Relaxed crystal structures

Na3AgSn2O6 (C2/m), relaxed in r2SCANh:
{"group": "C2/m", "cell": {"a": 5.614, "b": 9.672, "c": 5.789, "beta": 109.76}, "sites": [["Na", "2a", 0, 0, 0], ["Na", "4g", 0, 0.3457, 0], ["Ag", "2d", 0, 0.5, 0.5], ["Sn", "4h", 0, 0.1677, 0.5], ["O", "4i", 0.1906, 0, 0.7158], ["O", "8j", 0.233, 0.1916, 0.2858]]}

Na3AgSn2O6 (C2/m), relaxed in r2SCANh:
{"group": "C2/m", "cell": {"a": 5.489, "b": 9.691, "c": 5.817, "beta": 106.54}, "sites": [["Ag", "2a", 0, 0, 0], ["Na", "4g", 0, 0.3374, 0], ["Na", "2d", 0, 0.5, 0.5], ["Sn", "4h", 0, 0.1674, 0.5], ["O", "4i", 0.1947, 0, 0.7035], ["O", "8j", 0.2524, 0.188, 0.2941]]}
